Relaxed structures from a DFT study of MoCl4 adsorbed on Si-terminated tetragonal MoSi2(112)

They can include metastable forms and reference structures, such as a clean host or a free molecule. Learned potentials proposed many of the starting structures, and made any amorphous part.

A slab (Cl4Mo25Si60, net moment 1 μB), relaxed in rev-vdW-DF2 with the first 48 atoms held:
89
Lattice="12.8556 0 0 -3.222 9.6417 0 0 0 25" pbc="T T F"
Si 3.178 3.18 6
Si 9.606 3.18 6
Si -0.039 6.394 6
Si 6.389 6.394 6
Si 3.172 9.608 6
Si 9.6 9.608 6
Si 5.609 2.397 6.673
Si 12.036 2.397 6.673
Si 2.392 5.611 6.673
Si 8.82 5.611 6.673
Si -0.825 8.825 6.673
Si 5.603 8.825 6.673
Mo 1.581 1.583 7.321
Mo 8.009 1.583 7.321
Mo 4.793 4.797 7.321
Mo 11.22 4.797 7.321
Mo 1.576 8.011 7.321
Mo 8.004 8.011 7.321
Si 3.982 0.769 7.968
Si 10.41 0.769 7.968
Si 0.765 3.983 7.968
Si 7.193 3.983 7.968
Si 3.977 7.197 7.968
Si 10.404 7.197 7.968
Si 3.196 3.199 8.641
Si 9.624 3.199 8.641
Si -0.02 6.413 8.641
Si 6.407 6.413 8.641
Si 3.191 9.627 8.641
Si 9.619 9.627 8.641
Mo 5.597 2.385 9.289
Mo 12.024 2.385 9.289
Mo 2.38 5.599 9.289
Mo 8.808 5.599 9.289
Mo -0.836 8.813 9.289
Mo 5.591 8.813 9.289
Si 1.57 1.571 9.937
Si 7.997 1.571 9.937
Si 4.781 4.785 9.937
Si 11.209 4.785 9.937
Si 1.564 7.999 9.937
Si 7.992 7.999 9.937
Si 4 0.787 10.609
Si 10.428 0.787 10.609
Si 0.784 4.001 10.609
Si 7.212 4.001 10.609
Si 3.995 7.215 10.609
Si 10.423 7.215 10.609
Mo 3.198 3.186 11.244
Mo 9.616 3.188 11.252
Mo -0.01 6.405 11.299
Mo 6.399 6.399 11.262
Mo 3.181 9.616 11.267
Mo 9.606 9.634 11.264
Si 5.616 2.414 11.847
Si 12.031 2.406 11.831
Si -0.811 8.834 11.834
Si 2.408 5.603 11.879
Si 8.796 5.628 11.857
Si 5.604 8.827 11.85
Si 1.59 1.594 12.694
Si 8.007 1.556 12.723
Si 11.228 4.759 12.662
Si 1.598 8.015 12.724
Si 8.004 7.976 12.743
Si 4.799 4.786 12.753
Mo -2.413 7.266 13.118
Mo 4.013 0.805 13.171
Mo 10.455 0.801 13.188
Mo 0.803 3.994 13.152
Mo 7.25 4.014 13.198
Mo 4.007 7.217 13.178
Si 9.643 3.082 13.829
Si 3.215 3.171 13.831
Si 6.423 6.328 13.889
Si -0.114 6.383 13.894
Si 3.21 9.566 13.874
Si 9.615 9.569 13.853
Si 5.775 2.332 14.313
Si 5.82 8.694 14.307
Si -0.79 8.87 14.303
Si -0.484 2.257 14.373
Si 9.424 5.371 14.389
Si 2.507 5.532 14.449
Mo 0.393 5.198 15.956
Cl 10.741 5.232 16.389
Cl -0.061 2.68 16.526
Cl 2.691 4.862 16.719
Cl 0.414 7.349 16.866

A slab (Cl4Mo25Si60, net moment 0.9 μB), relaxed in rev-vdW-DF2 with the first 48 atoms held:
89
Lattice="12.8556 0 0 -3.222 9.6417 0 0 0 25" pbc="T T F"
Si 3.178 3.18 6
Si 9.606 3.18 6
Si -0.039 6.394 6
Si 6.389 6.394 6
Si 3.172 9.608 6
Si 9.6 9.608 6
Si 5.609 2.397 6.673
Si 12.036 2.397 6.673
Si 2.392 5.611 6.673
Si 8.82 5.611 6.673
Si -0.825 8.825 6.673
Si 5.603 8.825 6.673
Mo 1.581 1.583 7.321
Mo 8.009 1.583 7.321
Mo 4.793 4.797 7.321
Mo 11.22 4.797 7.321
Mo 1.576 8.011 7.321
Mo 8.004 8.011 7.321
Si 3.982 0.769 7.968
Si 10.41 0.769 7.968
Si 0.765 3.983 7.968
Si 7.193 3.983 7.968
Si 3.977 7.197 7.968
Si 10.404 7.197 7.968
Si 3.196 3.199 8.641
Si 9.624 3.199 8.641
Si -0.02 6.413 8.641
Si 6.407 6.413 8.641
Si 3.191 9.627 8.641
Si 9.619 9.627 8.641
Mo 5.597 2.385 9.289
Mo 12.024 2.385 9.289
Mo 2.38 5.599 9.289
Mo 8.808 5.599 9.289
Mo -0.836 8.813 9.289
Mo 5.591 8.813 9.289
Si 1.57 1.571 9.937
Si 7.997 1.571 9.937
Si 4.781 4.785 9.937
Si 11.209 4.785 9.937
Si 1.564 7.999 9.937
Si 7.992 7.999 9.937
Si 4 0.787 10.609
Si 10.428 0.787 10.609
Si 0.784 4.001 10.609
Si 7.212 4.001 10.609
Si 3.995 7.215 10.609
Si 10.423 7.215 10.609
Mo 3.176 3.192 11.243
Mo -0.033 6.403 11.249
Mo 9.615 3.192 11.275
Mo 6.413 6.402 11.255
Mo 3.184 9.636 11.299
Mo 9.612 9.626 11.274
Si 8.819 5.611 11.848
Si -0.816 8.827 11.835
Si 5.609 8.837 11.837
Si -0.801 2.398 11.851
Si 5.597 2.413 11.88
Si 2.413 5.589 11.851
Si 1.585 1.608 12.728
Si 8.007 1.599 12.722
Si 11.202 4.806 12.701
Si 1.537 8.013 12.674
Si 7.995 8.004 12.705
Si 4.766 4.794 12.762
Mo 4 0.8 13.147
Mo 4.045 7.228 13.113
Mo 10.439 0.809 13.178
Mo 0.804 4.036 13.196
Mo 7.218 4.016 13.18
Mo 10.433 7.244 13.188
Si 3.154 3.229 13.85
Si -0.131 6.441 13.831
Si 12.759 0.005 13.865
Si 9.554 3.206 13.878
Si 6.375 6.384 13.862
Si 3.174 9.522 13.891
Si 11.93 2.639 14.313
Si 8.792 5.732 14.312
Si 5.705 8.784 14.307
Si 5.506 2.526 14.442
Si 2.168 6.165 14.375
Si -0.993 9.204 14.374
Mo 5.201 0.396 15.942
Cl 2.007 7.556 16.379
Cl -0.551 9.601 16.522
Cl 4.879 2.703 16.708
Cl 7.343 0.431 16.864

A slab (Cl4Mo25Si60, net moment 1 μB), relaxed in rev-vdW-DF2 with the first 48 atoms held:
89
Lattice="12.8556 0 0 -3.222 9.6417 0 0 0 25" pbc="T T F"
Si 3.178 3.18 6
Si 9.606 3.18 6
Si -0.039 6.394 6
Si 6.389 6.394 6
Si 3.172 9.608 6
Si 9.6 9.608 6
Si 5.609 2.397 6.673
Si 12.036 2.397 6.673
Si 2.392 5.611 6.673
Si 8.82 5.611 6.673
Si -0.825 8.825 6.673
Si 5.603 8.825 6.673
Mo 1.581 1.583 7.321
Mo 8.009 1.583 7.321
Mo 4.793 4.797 7.321
Mo 11.22 4.797 7.321
Mo 1.576 8.011 7.321
Mo 8.004 8.011 7.321
Si 3.982 0.769 7.968
Si 10.41 0.769 7.968
Si 0.765 3.983 7.968
Si 7.193 3.983 7.968
Si 3.977 7.197 7.968
Si 10.404 7.197 7.968
Si 3.196 3.199 8.641
Si 9.624 3.199 8.641
Si -0.02 6.413 8.641
Si 6.407 6.413 8.641
Si 3.191 9.627 8.641
Si 9.619 9.627 8.641
Mo 5.597 2.385 9.289
Mo 12.024 2.385 9.289
Mo 2.38 5.599 9.289
Mo 8.808 5.599 9.289
Mo -0.836 8.813 9.289
Mo 5.591 8.813 9.289
Si 1.57 1.571 9.937
Si 7.997 1.571 9.937
Si 4.781 4.785 9.937
Si 11.209 4.785 9.937
Si 1.564 7.999 9.937
Si 7.992 7.999 9.937
Si 4 0.787 10.609
Si 10.428 0.787 10.609
Si 0.784 4.001 10.609
Si 7.212 4.001 10.609
Si 3.995 7.215 10.609
Si 10.423 7.215 10.609
Mo 3.198 3.186 11.245
Mo 9.616 3.188 11.252
Mo -0.01 6.405 11.297
Mo 6.399 6.399 11.262
Mo 3.181 9.615 11.267
Mo 9.606 9.634 11.264
Si 5.616 2.414 11.847
Si 12.031 2.405 11.831
Si -0.812 8.836 11.834
Si 5.605 8.826 11.85
Si 2.408 5.601 11.879
Si 8.797 5.628 11.857
Si 1.592 1.595 12.693
Si 8.007 1.556 12.723
Si 11.227 4.759 12.663
Si 1.598 8.014 12.721
Si 8.004 7.976 12.743
Si 4.8 4.787 12.75
Mo -2.412 7.266 13.119
Mo 4.013 0.804 13.172
Mo 10.454 0.801 13.188
Mo 0.802 3.994 13.152
Mo 7.25 4.014 13.198
Mo 4.007 7.216 13.177
Si 9.643 3.082 13.83
Si 3.216 3.171 13.831
Si 6.423 6.331 13.889
Si -0.115 6.379 13.889
Si 3.209 9.564 13.876
Si 9.616 9.569 13.852
Si 5.781 2.326 14.312
Si 5.813 8.7 14.307
Si -0.782 8.863 14.305
Si -0.487 2.258 14.374
Si 9.421 5.372 14.388
Si 2.506 5.532 14.449
Mo 0.389 5.208 15.958
Cl 10.741 5.237 16.391
Cl -0.056 2.692 16.524
Cl 2.688 4.873 16.721
Cl 0.405 7.371 16.848

A slab (Cl4Mo25Si60, net moment 1 μB), relaxed in rev-vdW-DF2 with the first 48 atoms held:
89
Lattice="12.8556 0 0 -3.222 9.6417 0 0 0 25" pbc="T T F"
Si 3.178 3.18 6
Si 9.606 3.18 6
Si -0.039 6.394 6
Si 6.389 6.394 6
Si 3.172 9.608 6
Si 9.6 9.608 6
Si 5.609 2.397 6.673
Si 12.036 2.397 6.673
Si 2.392 5.611 6.673
Si 8.82 5.611 6.673
Si -0.825 8.825 6.673
Si 5.603 8.825 6.673
Mo 1.581 1.583 7.321
Mo 8.009 1.583 7.321
Mo 4.793 4.797 7.321
Mo 11.22 4.797 7.321
Mo 1.576 8.011 7.321
Mo 8.004 8.011 7.321
Si 3.982 0.769 7.968
Si 10.41 0.769 7.968
Si 0.765 3.983 7.968
Si 7.193 3.983 7.968
Si 3.977 7.197 7.968
Si 10.404 7.197 7.968
Si 3.196 3.199 8.641
Si 9.624 3.199 8.641
Si -0.02 6.413 8.641
Si 6.407 6.413 8.641
Si 3.191 9.627 8.641
Si 9.619 9.627 8.641
Mo 5.597 2.385 9.289
Mo 12.024 2.385 9.289
Mo 2.38 5.599 9.289
Mo 8.808 5.599 9.289
Mo -0.836 8.813 9.289
Mo 5.591 8.813 9.289
Si 1.57 1.571 9.937
Si 7.997 1.571 9.937
Si 4.781 4.785 9.937
Si 11.209 4.785 9.937
Si 1.564 7.999 9.937
Si 7.992 7.999 9.937
Si 4 0.787 10.609
Si 10.428 0.787 10.609
Si 0.784 4.001 10.609
Si 7.212 4.001 10.609
Si 3.995 7.215 10.609
Si 10.423 7.215 10.609
Mo 3.193 9.613 11.245
Mo 3.207 3.192 11.298
Mo 9.616 3.184 11.262
Mo -0.033 6.42 11.265
Mo 6.398 6.402 11.267
Mo 9.611 9.616 11.252
Si 2.405 5.621 11.835
Si -0.829 8.833 11.832
Si 5.61 8.841 11.847
Si 5.625 2.388 11.878
Si 12.014 2.413 11.857
Si 8.822 5.612 11.85
Si 1.588 1.544 12.663
Si 4.815 4.801 12.722
Si 11.221 4.761 12.742
Si 1.585 8.021 12.693
Si 8.003 7.983 12.72
Si 8.017 1.572 12.752
Mo 0.804 4.051 13.119
Mo 4.019 0.779 13.152
Mo 10.467 0.8 13.197
Mo 7.224 4.003 13.177
Mo -2.406 7.228 13.188
Mo 4.008 7.231 13.172
Si 9.637 9.509 13.829
Si 3.21 9.597 13.831
Si 9.641 3.115 13.889
Si 3.102 3.164 13.889
Si 6.426 6.35 13.874
Si -0.023 6.353 13.854
Si 9.033 5.482 14.307
Si 2.432 5.651 14.306
Si 5.776 8.753 14.313
Si -0.219 2.157 14.386
Si 5.728 2.314 14.446
Si -0.484 8.68 14.374
Mo 3.612 1.99 15.955
Cl 1.113 2.014 16.388
Cl -0.053 9.113 16.524
Cl 5.911 1.662 16.72
Cl 3.627 4.152 16.846

A slab (Cl4Mo25Si60, net moment 0.7 μB), relaxed in rev-vdW-DF2 with the first 48 atoms held:
89
Lattice="12.8556 0 0 -3.222 9.6417 0 0 0 25" pbc="T T F"
Si 3.178 3.18 6
Si 9.606 3.18 6
Si -0.039 6.394 6
Si 6.389 6.394 6
Si 3.172 9.608 6
Si 9.6 9.608 6
Si 5.609 2.397 6.673
Si 12.036 2.397 6.673
Si 2.392 5.611 6.673
Si 8.82 5.611 6.673
Si -0.825 8.825 6.673
Si 5.603 8.825 6.673
Mo 1.581 1.583 7.321
Mo 8.009 1.583 7.321
Mo 4.793 4.797 7.321
Mo 11.22 4.797 7.321
Mo 1.576 8.011 7.321
Mo 8.004 8.011 7.321
Si 3.982 0.769 7.968
Si 10.41 0.769 7.968
Si 0.765 3.983 7.968
Si 7.193 3.983 7.968
Si 3.977 7.197 7.968
Si 10.404 7.197 7.968
Si 3.196 3.199 8.641
Si 9.624 3.199 8.641
Si -0.02 6.413 8.641
Si 6.407 6.413 8.641
Si 3.191 9.627 8.641
Si 9.619 9.627 8.641
Mo 5.597 2.385 9.289
Mo 12.024 2.385 9.289
Mo 2.38 5.599 9.289
Mo 8.808 5.599 9.289
Mo -0.836 8.813 9.289
Mo 5.591 8.813 9.289
Si 1.57 1.571 9.937
Si 7.997 1.571 9.937
Si 4.781 4.785 9.937
Si 11.209 4.785 9.937
Si 1.564 7.999 9.937
Si 7.992 7.999 9.937
Si 4 0.787 10.609
Si 10.428 0.787 10.609
Si 0.784 4.001 10.609
Si 7.212 4.001 10.609
Si 3.995 7.215 10.609
Si 10.423 7.215 10.609
Mo 9.607 3.188 11.248
Mo 3.191 3.187 11.265
Mo -0.024 6.403 11.255
Mo 6.401 6.407 11.264
Mo 3.182 9.615 11.268
Mo 9.619 9.627 11.309
Si 5.606 2.405 11.846
Si 2.399 5.62 11.843
Si 8.812 5.614 11.839
Si -0.82 8.829 11.845
Si 5.602 8.836 11.834
Si 12.037 2.395 11.873
Si 1.593 1.593 12.715
Si 8.032 1.559 12.741
Si 4.799 4.781 12.74
Si 11.221 4.778 12.692
Si 1.584 7.987 12.736
Si 8.006 7.987 12.721
Mo -2.396 7.212 13.148
Mo 4.018 0.8 13.171
Mo 10.445 0.806 13.16
Mo 0.801 4.027 13.151
Mo 7.24 4.022 13.179
Mo 4.018 7.236 13.18
Si 3.195 3.134 13.877
Si 9.629 3.143 13.864
Si -0.003 6.344 13.863
Si 6.424 6.377 13.856
Si 9.604 9.505 13.941
Si 3.215 9.565 13.869
Si 5.837 2.281 14.31
Si 2.586 5.514 14.303
Si 9.037 5.522 14.309
Si -0.614 8.703 14.304
Si -0.784 2.497 14.367
Si 5.851 8.743 14.387
Mo 11.725 0.713 16.046
Cl 6.135 9.018 16.514
Cl 9.307 8.238 16.675
Cl 10.397 2.504 16.834
Cl 0.815 1.648 16.921
